Relaxed structures from a DFT study of one Kr atom in amorphous Si3N4

They can include metastable forms, forms that only their symmetry keeps from distorting, and reference structures, such as a clean host or a free molecule. Many lattices were held, and may come from another functional. Learned potentials proposed many of the starting structures, and made any amorphous part.

A cell of the film with one added Kr (1 Kr, 64 N and 48 Si atoms), relaxed in r2SCAN+rVV10:
113
Lattice="10.575 -0.0639 0.2611 -0.0641 10.5987 0.2634 0.2628 0.2641 11.0132" pbc="T T T"
N 5.779 4.83 0.347
N 2.053 1.359 0.424
Si 6.699 3.347 0.382
Si 6.719 6.356 0.389
Si 9.258 4.954 0.482
N 1.404 6.81 0.76
N 8.299 3.666 1.009
Si 4.16 4.886 0.952
Si 2.795 7.718 1.186
Si 5.812 0.789 1.538
N 4.052 6.522 1.698
Si 2.896 2.007 1.83
N 6.416 2.349 1.797
N 7.325 10.511 1.817
N 10.299 10.42 1.919
N 3.541 3.645 1.994
N 9.569 5.623 2.056
N 6.886 6.537 2.101
N 4.953 8.863 2.093
N 4.152 0.77 2.226
Si 0.465 6.48 2.225
N 2.302 9.055 2.243
Si 8.819 0.06 2.5
Si 7.953 2.869 2.519
Si 5.371 7.233 2.626
Si 0.733 9.533 2.75
Si 3.726 9.74 2.935
N 1.615 2.517 3.022
Si 8.108 5.676 3.009
N 0.023 7.977 2.965
N 9.096 1.688 3.133
Si 2.434 4.08 3.23
N 1.511 5.601 3.267
Si 0.2 1.76 3.679
N 7.584 4.12 3.666
N 8.4 9.462 3.969
N 0.577 10.638 4.145
N 5.377 7.157 4.328
N 8.358 6.669 4.361
Si 9.348 8.059 4.358
N 3.752 9.314 4.567
N 3.132 4.546 4.747
Si 1.919 5.749 4.975
Si 6.786 3.87 5.199
Si 6.891 6.886 5.221
N 6.254 0.202 5.318
Si 4.084 7.774 5.332
N 5.287 2.978 5.479
Si 7.626 9.864 5.479
N 10.477 2.32 5.559
N 0.662 5.01 5.829
N 10.159 8.431 5.844
Si 4.656 9.992 5.831
N 6.449 5.392 5.92
N 2.657 7.011 5.905
N 8.984 0.149 5.951
Si 10.584 10.126 5.991
Si 3.806 3.689 6.057
N 7.762 2.881 6.235
N 7.311 8.268 6.174
N 4.024 0.704 6.276
Si 5.562 1.498 6.319
Si 9.047 1.797 6.339
Si 0.84 3.383 6.352
N 2.417 2.71 6.553
N 4.747 8.516 6.75
N 1.062 0.222 6.827
Si 2.617 1.071 7.114
Si 9.696 7.777 7.36
N 4.302 4.57 7.538
Si 5.852 5.3 7.524
Si 10.392 5.434 7.501
N 8.845 6.252 7.536
N 0.485 6.995 7.62
Si 2.119 7.314 7.612
Si 6.256 8.343 7.597
N 5.998 1.789 7.964
Si 7.379 2.813 7.989
N 8.784 1.568 8.093
N 10.532 3.805 8.13
N 7.047 4.42 8.409
N 6.271 6.776 8.369
N 2.13 8.839 8.378
N 9.642 9.151 8.398
N 6.794 9.668 8.413
Si 0.653 9.781 8.476
Si 8.309 10.24 8.607
N 3.24 0.771 8.8
Si 7.774 5.921 8.808
N 2.473 6.151 8.776
Si 3.343 4.699 8.979
N 2.287 3.321 9.207
Si 0.627 3.564 9.44
Si 5.804 1.625 9.659
Si 2.709 9.795 9.672
Si 8.904 1.668 9.853
Si 3.174 2.077 9.975
N 7.369 2.482 10.072
N 1.062 10.282 10.092
N 8.562 10.617 10.29
N 4.699 2.612 10.402
N 0.43 4.999 10.418
Si 1.895 5.989 10.448
N 8.337 6.07 10.444
N 10.429 2.117 10.454
N 3.407 5.184 10.654
N 5.913 0.241 10.833
N 3.661 8.886 10.785
Si 0.779 0.899 11.019
N 6.648 8.355 11.009
Si 7.46 9.932 11.328
Kr 9.711 8.328 11.418
Si 5.206 9.218 11.351

A cell of the film with one added Kr (1 Kr, 64 N and 48 Si atoms), relaxed in r2SCAN+rVV10:
113
Lattice="10.575 -0.0639 0.2611 -0.0641 10.5987 0.2634 0.2628 0.2641 11.0132" pbc="T T T"
N 5.734 4.859 0.29
Si 6.682 3.383 0.35
Si 9.197 5.122 0.373
Si 6.672 6.403 0.377
Si 4.941 8.977 0.354
N 2.092 1.29 0.472
N 1.347 6.876 0.704
Si 4.117 4.887 0.936
N 8.261 3.793 0.963
Si 2.771 7.726 1.164
Kr 0.404 3.493 1.425
Si 5.856 0.801 1.54
N 4.003 6.513 1.693
N 6.445 2.372 1.764
N 7.332 10.511 1.83
Si 2.982 1.944 1.908
N 9.49 5.843 1.932
N 10.28 10.362 1.908
N 3.57 3.617 2.005
N 6.815 6.528 2.091
N 4.949 8.84 2.098
N 4.232 0.743 2.248
Si 0.446 6.518 2.184
N 2.308 9.06 2.241
Si 8.827 0.059 2.514
Si 7.975 2.9 2.486
Si 5.321 7.211 2.631
Si 0.731 9.512 2.748
Si 3.742 9.723 2.94
Si 8.081 5.72 2.96
N 0.03 7.975 2.988
N 9.107 1.685 3.13
N 1.508 5.573 3.241
N 1.872 2.346 3.296
Si 2.52 4.038 3.292
N 7.619 4.138 3.652
Si 0.299 1.699 3.756
N 8.394 9.461 3.976
N 0.57 10.579 4.163
N 8.334 6.678 4.338
N 5.352 7.139 4.333
Si 9.336 8.056 4.359
N 3.753 9.323 4.573
N 3.174 4.588 4.779
Si 1.912 5.76 4.951
Si 6.821 3.867 5.202
Si 6.876 6.88 5.215
N 6.251 0.203 5.332
Si 4.076 7.781 5.332
N 5.306 2.981 5.483
Si 7.619 9.858 5.484
N 10.491 2.281 5.582
N 0.67 4.995 5.808
Si 4.65 9.999 5.841
N 6.46 5.383 5.928
N 2.641 7.031 5.878
N 10.143 8.409 5.853
N 8.982 0.128 5.962
Si 10.573 10.093 6.014
Si 3.824 3.693 6.08
N 7.285 8.265 6.165
N 4.023 0.707 6.299
Si 5.562 1.501 6.329
N 7.791 2.885 6.26
Si 0.851 3.371 6.338
Si 9.052 1.771 6.365
N 2.427 2.716 6.57
N 1.049 0.204 6.85
N 4.728 8.521 6.756
Si 2.605 1.069 7.128
Si 9.72 7.748 7.367
Si 5.858 5.287 7.534
Si 10.394 5.412 7.484
N 8.854 6.243 7.526
N 4.315 4.545 7.571
N 0.511 6.965 7.598
Si 2.137 7.319 7.58
Si 6.243 8.346 7.592
N 6.001 1.799 7.969
Si 7.394 2.813 8.02
N 8.774 1.513 8.116
N 10.506 3.765 8.076
N 7.07 4.432 8.44
N 6.257 6.779 8.354
N 2.137 8.831 8.371
N 9.645 9.1 8.422
N 6.794 9.657 8.425
Si 0.647 9.741 8.502
Si 8.319 10.19 8.637
N 3.202 0.777 8.819
Si 7.767 5.967 8.791
N 2.547 6.187 8.754
Si 3.335 4.694 9.006
N 2.252 3.327 9.24
Si 0.585 3.587 9.388
Si 5.796 1.633 9.66
Si 2.707 9.782 9.672
Si 8.918 1.616 9.865
Si 3.152 2.076 10.006
N 7.383 2.464 10.067
N 1.052 10.201 10.126
N 0.311 5.166 10.166
N 8.632 10.537 10.336
N 10.448 2.092 10.425
N 4.688 2.632 10.387
Si 1.838 6.059 10.372
N 8.309 6.263 10.414
N 3.297 5.174 10.691
N 5.924 0.258 10.841
N 3.674 8.89 10.779
Si 0.793 0.84 11.025
N 6.648 8.388 11.019
Si 7.462 9.935 11.343

A cell of the film with one added Kr (1 Kr, 64 N and 48 Si atoms), relaxed in r2SCAN+rVV10:
113
Lattice="10.575 -0.0639 0.2611 -0.0641 10.5987 0.2634 0.2628 0.2641 11.0132" pbc="T T T"
Si 6.716 3.358 0.334
N 5.814 4.847 0.29
Si 6.785 6.376 0.346
N 2.041 1.291 0.412
Si 9.29 4.995 0.459
N 1.397 6.846 0.729
Si 4.188 4.865 0.912
N 8.302 3.71 0.973
Si 2.824 7.709 1.19
Si 5.814 0.82 1.483
N 4.06 6.473 1.688
Si 2.886 1.966 1.797
N 6.403 2.383 1.752
N 10.229 10.351 1.844
N 7.309 10.544 1.782
N 3.532 3.605 1.922
N 9.581 5.68 2.015
N 6.934 6.535 2.047
N 4.977 8.783 1.995
N 4.178 0.744 2.197
Si 0.476 6.51 2.201
N 2.328 9.056 2.289
Si 8.795 0.071 2.481
Si 7.928 2.9 2.477
Si 5.408 7.173 2.58
Si 0.698 9.551 2.695
Si 3.837 9.693 2.881
N 1.587 2.504 2.975
Si 8.124 5.675 2.976
N 9.061 1.721 3.071
Si 2.436 4.05 3.164
N 1.546 5.606 3.234
N 10.581 7.934 3.211
Si 0.131 1.805 3.626
N 7.579 4.126 3.655
N 0.424 0.096 3.797
N 8.312 9.469 3.924
N 8.395 6.638 4.343
N 5.482 6.952 4.265
Si 9.289 8.084 4.299
N 4.219 9.181 4.44
N 3.169 4.439 4.675
Si 2.01 5.666 4.945
Si 6.8 3.851 5.21
Si 6.951 6.815 5.223
Si 4.294 7.623 5.317
N 6.276 0.209 5.374
Kr 1.944 9.15 5.431
N 10.458 2.3 5.543
N 5.305 2.939 5.477
Si 7.607 9.836 5.474
N 0.723 4.942 5.771
N 9.914 8.514 5.82
Si 4.745 9.93 5.845
N 2.917 6.773 5.934
N 8.899 0.179 5.971
Si 3.829 3.656 6.038
N 6.494 5.356 5.976
Si 10.453 10.2 5.988
N 7.251 8.236 6.145
N 3.995 0.616 6.265
Si 5.53 1.465 6.335
N 7.782 2.916 6.273
Si 0.864 3.331 6.335
Si 9.031 1.814 6.365
N 2.446 2.677 6.55
N 4.754 8.454 6.78
N 0.939 0.321 6.948
Si 2.595 1.046 7.143
N 0.574 7.013 7.349
Si 9.711 7.757 7.309
Si 10.457 5.419 7.422
N 8.91 6.224 7.538
N 4.335 4.526 7.551
Si 5.888 5.265 7.572
Si 2.202 7.262 7.577
Si 6.275 8.307 7.608
N 5.981 1.791 7.966
Si 7.384 2.796 8.019
N 8.772 1.542 8.111
N 10.57 3.802 8.105
N 6.321 6.753 8.393
N 2.127 8.798 8.36
N 9.64 9.065 8.418
N 6.798 9.647 8.412
N 7.096 4.408 8.475
Si 0.63 9.736 8.503
Si 8.326 10.179 8.615
N 2.409 6.086 8.745
N 3.224 0.731 8.81
Si 7.84 5.921 8.81
Si 3.34 4.668 8.965
N 2.3 3.288 9.217
Si 0.637 3.543 9.428
Si 5.799 1.598 9.652
Si 2.702 9.742 9.666
Si 8.92 1.613 9.854
Si 3.17 2.035 9.98
N 7.378 2.43 10.071
N 1.056 10.17 10.124
N 8.647 10.532 10.309
N 10.444 2.084 10.432
N 4.695 2.569 10.418
N 0.453 4.975 10.416
Si 1.9 5.988 10.439
N 8.441 6.181 10.43
N 3.435 5.213 10.615
N 3.68 8.848 10.762
Si 0.761 0.835 10.987
N 6.715 8.351 10.962
N 5.861 10.81 11.053
Si 5.24 9.176 11.279
Si 7.477 9.929 11.316

A cell of the film with one added Kr (1 Kr, 64 N and 48 Si atoms), relaxed in r2SCAN+rVV10:
113
Lattice="10.575 -0.0639 0.2611 -0.0641 10.5987 0.2634 0.2628 0.2641 11.0132" pbc="T T T"
N 5.787 4.87 0.331
N 2.016 1.279 0.393
Si 6.729 3.391 0.392
Si 6.739 6.413 0.418
Si 9.259 5.05 0.454
N 1.369 6.888 0.688
Si 4.118 4.957 0.862
N 8.321 3.741 1.006
Si 2.776 7.771 1.144
Si 5.796 0.839 1.561
N 4.043 6.597 1.655
Si 2.796 2.018 1.766
N 6.475 2.381 1.8
N 3.24 3.711 1.766
N 10.236 10.354 1.877
N 7.291 10.54 1.858
N 9.547 5.768 1.985
N 6.909 6.596 2.124
N 4.939 8.93 2.102
N 4.121 0.842 2.229
Si 0.445 6.563 2.158
N 2.29 9.093 2.225
Si 8.801 0.052 2.503
Si 8.041 2.9 2.521
Si 5.375 7.31 2.624
Si 0.713 9.553 2.722
Si 3.699 9.796 2.936
N 1.531 2.496 2.985
Si 8.159 5.721 3.023
N 9.115 1.67 3.114
Si 2.266 4.079 3.152
N 1.437 5.635 3.232
N 10.575 7.954 3.2
Kr 5.236 4.515 3.298
Si 0.163 1.745 3.697
N 7.86 4.113 3.754
N 8.364 9.476 3.98
N 0.561 10.637 4.129
N 5.402 7.26 4.342
Si 9.344 8.096 4.342
N 8.365 6.709 4.381
N 3.723 9.363 4.57
N 2.963 4.438 4.732
Si 1.856 5.74 4.947
Si 6.904 6.927 5.244
Si 6.911 3.887 5.276
Si 4.067 7.814 5.323
N 6.249 0.223 5.357
Si 7.623 9.89 5.501
N 10.48 2.305 5.585
N 5.344 3.005 5.577
N 0.603 5.022 5.828
N 2.646 7.002 5.849
N 10.145 8.451 5.823
Si 4.642 10.026 5.835
N 8.99 0.167 5.935
N 6.492 5.421 5.94
Si 10.577 10.13 5.981
Si 3.775 3.67 6.052
N 7.331 8.292 6.231
N 4.011 0.732 6.296
N 7.827 2.909 6.344
Si 5.555 1.507 6.381
Si 9.072 1.78 6.413
Si 0.825 3.401 6.358
N 2.393 2.709 6.603
N 4.731 8.545 6.747
N 1.043 0.186 6.833
Si 2.581 1.061 7.125
Si 9.61 7.787 7.314
N 4.281 4.599 7.504
Si 5.843 5.312 7.531
Si 10.361 5.452 7.511
N 8.804 6.245 7.546
N 0.428 7.043 7.549
Si 2.067 7.311 7.545
Si 6.226 8.369 7.623
N 6.001 1.796 8.015
Si 7.384 2.825 8.075
N 10.514 3.813 8.146
N 8.774 1.494 8.153
N 6.237 6.797 8.38
N 2.128 8.81 8.359
N 9.591 9.121 8.403
N 7.017 4.444 8.469
Si 0.617 9.71 8.475
N 6.757 9.68 8.47
N 2.323 6.083 8.654
Si 8.287 10.199 8.693
N 3.178 0.771 8.799
Si 7.746 5.964 8.832
Si 3.304 4.729 8.922
N 2.286 3.349 9.259
Si 0.615 3.572 9.458
Si 5.793 1.643 9.699
Si 2.68 9.785 9.651
Si 8.914 1.622 9.894
Si 3.148 2.067 9.976
N 7.387 2.487 10.089
N 1.015 10.186 10.093
N 4.667 2.609 10.431
N 0.424 5.021 10.419
Si 1.861 6.051 10.37
N 8.623 10.544 10.382
N 10.433 2.103 10.465
N 3.458 5.385 10.517
N 8.37 6.215 10.453
N 3.668 8.929 10.762
N 5.918 0.274 10.855
Si 0.74 0.827 10.993
N 6.655 8.393 11.052
Si 5.198 9.258 11.357
Si 7.449 9.953 11.387

A cell of the film with one added Kr (1 Kr, 64 N and 48 Si atoms), relaxed in r2SCAN+rVV10:
113
Lattice="10.6199 -0.1581 -0.1058 -0.1581 10.6905 -0.1411 -0.1058 -0.1411 10.4792" pbc="T T T"
N 7.17 5.936 -0.069
Si 0.356 1.454 0.194
N 4.105 1.638 0.234
Si 9.949 3.576 0.188
N 8.526 9.366 0.239
N 9.382 1.934 0.268
N 5.398 4.25 0.344
Si 8.838 5.747 0.326
N 3.466 9.457 0.331
N 2.2 6.567 0.388
Si 6.963 10.075 0.379
Si 4.612 8.106 0.628
N 9.868 6.975 0.815
N 7.005 0.961 1.129
Si 4.48 3.098 1.127
Si 3.361 0.339 1.153
Si 5.985 5.641 1.19
N 6.038 8.901 1.233
Si 0.931 7.3 1.343
N 8.963 4.4 1.358
Si 9.38 8.472 1.444
N 1.642 1.099 1.498
N 2.989 3.969 1.513
N 4.596 6.643 1.592
N 0.464 9.055 1.682
Si 3.053 5.738 2.002
Si 1.923 2.874 2.36
N 5.382 2.475 2.491
Si 0.57 10.588 2.479
N 9.877 0.449 2.716
Si 6.866 1.518 2.722
N 6.752 5.289 2.69
N 3.814 0.207 2.806
N 0.36 3.329 2.838
N 1.534 6.419 2.773
N 8.298 8.087 2.797
Si 8.241 4.386 2.892
Si 6.711 8.808 2.904
N 8.111 2.632 3.193
Si 9.734 1.963 3.368
N 6.651 10.521 3.444
Si 4.303 1.726 3.532
N 3.992 5.332 3.727
N 2.921 2.658 3.764
Si 5.622 5.837 3.865
Si 2.98 9.897 3.921
N 9.402 5.325 3.963
N 5.79 7.696 4.039
N 1.345 10.424 4.015
Si 9.09 7.167 4.147
N 2.866 8.191 4.131
Si 0.151 4.281 4.343
Si 1.442 7.282 4.323
N -0.053 8.197 4.424
Si 3.253 4.102 4.674
N 5.276 1.558 4.908
Si 5.933 0.012 5.045
N 10.134 2.674 4.972
Si 4.328 8.168 5.001
N 4.334 9.843 5.025
N 1.672 4.598 5.144
Si 0.181 9.776 5.15
N 6.389 5.565 5.366
N 8.184 7.627 5.548
N 9.717 0.07 5.552
Si 6.52 7.2 5.884
Kr 2.723 1.169 6.08
N 4.112 3.716 6.142
N 1.398 6.932 6.074
Si 10.142 1.649 6.281
Si 5.217 2.384 6.371
N 4.83 7.48 6.432
N 6.636 10.445 6.37
N 6.758 2.985 6.452
Si 8.485 -0.095 6.719
Si 6.729 4.661 6.703
Si 1.657 5.393 6.68
N 0.783 9.583 6.805
Si 8.535 7.732 7.246
N 8.354 4.557 7.335
N 8.795 1.486 7.376
Si 0.886 7.967 7.357
N 0.731 1.762 7.614
Si 7.914 2.867 7.671
N 0.566 4.492 7.665
N 6.924 7.301 7.666
N 8.772 9.346 7.671
Si 3.959 4.325 7.767
N 9.98 6.926 7.752
N 5.039 1.436 7.902
N 2.909 5.63 7.878
Si 5.995 0.012 8.044
Si 9.78 5.204 8.025
N 5.594 4.745 8.097
Si 5.298 7.757 8.076
Si 1.056 0.154 8.174
N 4.851 9.423 8.416
Si 1.262 3.143 8.539
N 3.014 3.092 8.586
N 2.061 8.101 8.61
N 2.635 0.198 8.863
Si 3.688 1.581 9.006
Si 3.184 9.357 9.065
Si 8.89 9.915 9.235
N 7.316 0.066 9.345
N 7.282 2.92 9.307
Si 2.78 6.661 9.288
N 4.438 7.196 9.499
N 0.027 -0.008 9.584
Si 6.38 4.378 9.562
N 9.619 4.767 9.628
N 0.754 2.905 10.165
Si 7.663 1.593 10.299

A cell of the film with one added Kr (1 Kr, 64 N and 48 Si atoms), relaxed in r2SCAN+rVV10:
113
Lattice="10.6199 -0.1581 -0.1058 -0.1581 10.6905 -0.1411 -0.1058 -0.1411 10.4792" pbc="T T T"
N 7.154 5.948 -0.06
Si 0.355 1.529 0.139
Si 9.93 3.637 0.12
N 4.095 1.607 0.251
N 9.395 1.978 0.335
N 3.448 9.44 0.3
N 8.564 9.44 0.286
N 5.41 4.22 0.361
Si 8.82 5.792 0.371
N 2.192 6.601 0.406
Si 6.974 10.093 0.4
Si 4.612 8.095 0.642
N 6.981 0.984 1.136
Si 4.466 3.075 1.14
N 9.8 6.938 1.128
Si 3.349 0.309 1.164
Si 5.973 5.634 1.194
N 6.032 8.915 1.247
N 8.922 4.389 1.317
N 1.617 1.116 1.482
N 2.975 3.942 1.537
Si 0.921 7.258 1.465
N 4.59 6.632 1.624
Si 9.358 8.534 1.576
N 0.461 9.05 1.865
Si 3.071 5.706 2.043
Si 1.895 2.86 2.381
N 5.324 2.462 2.537
Si 0.575 10.637 2.541
Si 6.815 1.529 2.729
N 6.738 5.306 2.695
N 3.783 0.178 2.821
N 9.857 0.445 2.753
N 0.328 3.344 2.803
N 1.555 6.363 2.821
Si 8.222 4.395 2.87
N 8.251 8.171 2.873
Si 6.655 8.841 2.944
N 8.065 2.645 3.169
Si 9.691 1.983 3.329
N 6.724 -0.136 3.621
Si 4.233 1.7 3.566
N 3.972 5.276 3.744
N 2.837 2.593 3.817
N 9.377 5.334 3.945
Si 5.59 5.834 3.868
Si 2.956 9.946 3.996
Si 9.074 7.18 4.149
N 5.736 7.71 4.059
N 2.864 8.236 4.09
N 1.359 10.544 4.115
Si 0.121 4.284 4.319
Si 1.473 7.288 4.307
N -0.042 8.174 4.48
Si 3.205 4.043 4.698
N 10.073 2.687 4.923
N 5.117 1.52 4.976
Si 4.289 8.182 5.045
Si 5.874 0.022 5.104
N 1.631 4.551 5.134
Si 0.194 9.784 5.157
N 4.259 9.866 5.156
N 6.359 5.546 5.369
N 9.725 0.052 5.548
N 8.132 7.656 5.51
Si 6.502 7.183 5.886
N 1.587 6.895 5.997
Si 10.21 1.642 6.199
N 4.028 3.651 6.183
Si 5.15 2.351 6.411
N 6.658 10.497 6.388
N 6.715 2.938 6.461
N 4.841 7.485 6.463
Si 8.516 -0.079 6.726
Si 6.713 4.624 6.694
Si 1.673 5.354 6.656
N 0.854 9.574 6.766
Si 8.555 7.725 7.174
Si 1.038 7.943 7.214
N 0.99 1.755 7.324
N 8.34 4.518 7.311
N 8.9 1.514 7.361
N 10.02 6.831 7.412
Si 7.926 2.842 7.643
N 0.55 4.457 7.612
N 6.961 7.26 7.662
N 8.774 9.334 7.675
Si 3.953 4.288 7.797
N 5.017 1.4 7.915
Si 9.775 5.196 7.947
N 2.886 5.564 7.91
Si 1.14 0.201 8.048
Si 6.034 0.019 8.07
N 5.588 4.719 8.1
Si 5.35 7.728 8.107
Si 1.302 3.122 8.433
N 2.341 8.046 8.379
N 4.955 9.404 8.48
N 3.037 3.069 8.637
N 2.676 0.166 8.798
Si 3.691 1.554 9.02
Si 3.265 9.352 9.013
Si 8.891 9.985 9.223
N 7.316 2.926 9.301
Si 2.843 6.639 9.281
N 7.36 0.108 9.358
N -0.016 0.232 9.409
N 4.505 7.142 9.538
Si 6.388 4.372 9.566
N 9.642 4.917 9.616
Kr 0.128 8.315 9.677
N 0.703 2.949 10.033
Si 7.688 1.626 10.337

A cell of the film with one added Kr (1 Kr, 64 N and 48 Si atoms), relaxed in r2SCAN+rVV10:
113
Lattice="10.6199 -0.1581 -0.1058 -0.1581 10.6905 -0.1411 -0.1058 -0.1411 10.4792" pbc="T T T"
N 7.2 5.839 -0.152
Si 7.762 1.693 -0.084
Si 9.95 3.618 0.108
Si 0.336 1.48 0.157
Si 8.916 5.845 0.181
N 4.072 1.642 0.33
N 9.378 1.981 0.336
N 3.565 9.472 0.335
N 8.729 9.539 0.299
N 5.422 4.17 0.363
N 2.249 6.579 0.418
Si 4.692 8.046 0.429
Si 7.089 10.006 0.39
N 9.968 7.105 0.623
N 6.377 8.427 0.656
Si 5.983 5.605 1.066
Si 3.304 0.342 1.203
N 6.984 0.907 1.239
Si 4.442 3.099 1.207
N 9.116 4.587 1.289
Si 0.989 7.357 1.346
Si 9.493 8.528 1.428
N 1.591 1.134 1.489
N 2.95 3.985 1.512
N 4.665 6.672 1.541
N 0.55 9.097 1.803
Si 3.038 5.746 2.005
Si 1.87 2.91 2.368
Si 6.707 7.681 2.499
N 5.302 2.561 2.638
N 6.805 5.526 2.609
Kr 5.453 9.626 2.637
Si 0.753 -0.019 2.727
N 8.381 7.94 2.721
N 9.884 0.492 2.777
Si 6.871 1.725 2.823
N 0.317 3.389 2.806
Si 8.367 4.551 2.785
N 1.56 6.475 2.781
N 3.614 0.314 2.892
N 8.143 2.871 3.008
Si 9.675 2.038 3.312
Si 4.171 1.777 3.655
N 3.955 5.251 3.702
N 2.764 2.675 3.821
N 9.445 5.395 3.945
Si 5.569 5.655 3.928
N 7.008 0.662 4.078
N 5.78 7.42 4.061
Si 2.963 9.998 4.126
Si 9.15 7.18 4.167
N 2.872 8.266 4.163
N 1.353 10.569 4.191
Si 0.119 4.296 4.328
Si 1.462 7.331 4.339
N -0.035 8.248 4.45
Si 3.152 4.083 4.709
N 10.054 2.706 4.93
Si 4.359 8.138 4.995
N 1.61 4.688 5.095
N 4.415 9.816 5.111
Si 5.92 0.238 5.222
N 4.707 1.473 5.199
Si 0.184 9.81 5.207
N 6.414 5.383 5.355
N 8.159 7.577 5.514
N 9.706 0.052 5.569
Si 6.523 7.055 5.841
N 1.426 6.971 6.084
Si 10.197 1.633 6.196
N 3.966 3.75 6.213
N 4.829 7.359 6.389
Si 5.006 2.369 6.533
N 6.63 2.83 6.505
N 6.78 -0.18 6.652
Si 8.479 -0.067 6.733
Si 6.672 4.511 6.714
Si 1.616 5.412 6.652
N 0.828 9.581 6.813
Si 8.504 7.721 7.214
N 0.978 1.739 7.331
N 8.296 4.45 7.294
N 8.918 1.498 7.39
Si 0.874 7.972 7.37
N 0.521 4.434 7.548
N 6.914 7.233 7.628
Si 7.889 2.768 7.661
N 9.953 6.886 7.671
N 8.763 9.325 7.665
Si 3.891 4.356 7.824
Si 9.739 5.152 7.905
N 2.807 5.625 7.905
N 4.982 1.414 8.041
Si 5.291 7.712 8.016
Si 5.973 -0.001 8.145
Si 1.136 0.195 8.081
N 5.552 4.673 8.109
Si 1.274 3.111 8.414
N 4.827 9.365 8.391
N 3.007 3.11 8.659
N 2.011 8.12 8.665
N 2.648 0.208 8.878
Si 3.655 1.597 9.104
Si 3.179 9.368 9.066
Si 8.947 9.946 9.205
N 7.289 2.834 9.318
Si 2.726 6.661 9.28
N 7.343 0.043 9.405
N 4.395 7.099 9.394
N 0.049 0.094 9.469
Si 6.395 4.278 9.538
N 9.633 4.784 9.516
N 0.696 2.888 10.017

A cell of the film with one added Kr (1 Kr, 64 N and 48 Si atoms), relaxed in r2SCAN+rVV10:
113
Lattice="10.6199 -0.1581 -0.1058 -0.1581 10.6905 -0.1411 -0.1058 -0.1411 10.4792" pbc="T T T"
N 7.213 5.901 -0.108
Si 0.399 1.444 0.147
N 4.107 1.644 0.218
Si 9.986 3.56 0.179
N 8.6 9.407 0.22
N 3.618 9.573 0.179
N 9.424 1.912 0.289
N 5.511 4.134 0.328
Si 8.871 5.742 0.327
N 2.201 6.572 0.42
Si 7.019 10.086 0.352
Si 4.72 8.069 0.532
N 9.866 6.984 0.873
N 7.012 0.973 1.101
Si 4.509 3.07 1.112
Si 3.415 0.356 1.163
Si 6.069 5.54 1.157
N 6.112 8.885 1.194
N 8.971 4.383 1.345
N 4.696 6.493 1.445
Si 0.92 7.283 1.405
N 1.652 1.109 1.491
N 3.013 3.931 1.51
Si 9.398 8.51 1.468
N 0.487 9.073 1.737
Si 3.102 5.672 1.991
Si 1.935 2.856 2.373
Kr 3.416 8.385 2.433
N 5.373 2.482 2.512
Si 0.593 10.633 2.513
N 9.878 0.454 2.716
Si 6.858 1.533 2.69
N 6.784 5.294 2.696
N 0.367 3.356 2.78
N 8.287 8.126 2.809
N 3.76 0.291 2.877
Si 8.259 4.39 2.888
N 1.556 6.446 2.86
Si 6.702 8.834 2.912
N 8.106 2.635 3.174
Si 9.733 1.982 3.329
N 6.77 -0.135 3.574
Si 4.271 1.778 3.567
N 3.998 5.333 3.711
N 2.872 2.669 3.83
Si 5.625 5.859 3.847
N 9.409 5.347 3.941
Si 9.081 7.191 4.141
N 5.737 7.735 4.079
N 1.324 10.592 4.122
Si 2.926 10.055 4.176
Si 0.165 4.318 4.297
N -0.078 8.239 4.411
Si 1.367 7.27 4.47
Si 3.235 4.117 4.697
N 2.645 8.353 4.758
N 10.144 2.709 4.909
N 5.173 1.569 4.961
Si 5.947 0.075 5.059
N 1.668 4.651 5.131
N 4.35 9.913 5.144
Si 4.269 8.23 5.197
Si 0.174 9.791 5.167
N 6.387 5.555 5.35
N 9.721 0.09 5.517
N 8.19 7.609 5.557
Si 6.531 7.181 5.89
Si 10.242 1.66 6.188
N 4.066 3.702 6.165
N 1.138 6.85 6.162
Si 5.196 2.4 6.401
N 6.771 2.97 6.437
N 6.853 -0.154 6.497
N 4.856 7.415 6.487
Si 8.539 -0.039 6.717
Si 6.741 4.649 6.684
Si 1.603 5.362 6.701
N 0.781 9.567 6.793
N 0.991 1.745 7.339
N 8.364 4.575 7.323
Si 8.543 7.742 7.26
N 8.944 1.539 7.363
Si 0.84 7.973 7.42
Si 7.978 2.872 7.622
N 8.783 9.367 7.644
N 0.533 4.435 7.651
N 6.955 7.287 7.677
Si 3.955 4.352 7.774
N 5.055 1.444 7.894
N 2.876 5.642 7.874
N 9.947 6.956 7.878
Si 6.04 0.035 8.027
Si 1.151 0.183 8.047
Si 9.785 5.207 8.043
N 5.604 4.731 8.08
Si 5.352 7.748 8.085
N 4.922 9.415 8.349
Si 1.311 3.102 8.451
N 3.052 3.12 8.608
N 2.089 8.129 8.604
N 2.713 0.221 8.704
Si 3.715 1.598 8.983
Si 3.243 9.407 8.971
Si 8.961 9.936 9.202
N 7.365 0.083 9.324
N 7.359 2.907 9.257
Si 2.775 6.682 9.291
N 4.458 7.172 9.449
N 0.096 0.041 9.476
Si 6.432 4.341 9.518
N 9.677 4.773 9.646
N 0.758 2.86 10.054
Si 7.71 1.599 10.283
